Relaxed crystal structures

BaMgBiI (P-3m1), relaxed in r2SCAN+rVV10:
{"group": "P-3m1", "cell": {"a": 4.905, "c": 15.324}, "sites": [["Ba", "2c", 0, 0, 0.2688], ["Mg", "2d", "1/3", "2/3", 0.0659], ["Bi", "2d", "1/3", "2/3", 0.8736], ["I", "2d", "1/3", "2/3", 0.3933]]}

LaMgSnI (P-3m1), relaxed in PBE:
{"group": "P-3m1", "cell": {"a": 4.738, "c": 15.457}, "sites": [["La", "2c", 0, 0, 0.2384], ["Mg", "2d", "1/3", "2/3", 0.0647], ["Sn", "2d", "1/3", "2/3", 0.8718], ["I", "2d", "1/3", "2/3", 0.3644]]}

LaMgSnI (P-3m1), relaxed in r2SCAN+rVV10:
{"group": "P-3m1", "cell": {"a": 4.694, "c": 14.556}, "sites": [["La", "2c", 0, 0, 0.2525], ["Mg", "2d", "1/3", "2/3", 0.0676], ["Sn", "2d", "1/3", "2/3", 0.8651], ["I", "2d", "1/3", "2/3", 0.3871]]}

BaMgBiBr (P-3m1), relaxed in r2SCAN+rVV10:
{"group": "P-3m1", "cell": {"a": 4.874, "c": 14.179}, "sites": [["Ba", "2c", 0, 0, 0.292], ["Mg", "2d", "1/3", "2/3", 0.0711], ["Bi", "2d", "1/3", "2/3", 0.8631], ["Br", "2d", "1/3", "2/3", 0.4002]]}

LaMgSnBr (P-3m1), relaxed in r2SCAN+rVV10:
{"group": "P-3m1", "cell": {"a": 4.651, "c": 13.594}, "sites": [["La", "2c", 0, 0, 0.2732], ["Mg", "2d", "1/3", "2/3", 0.0718], ["Sn", "2d", "1/3", "2/3", 0.8551], ["Br", "2d", "1/3", "2/3", 0.3941]]}
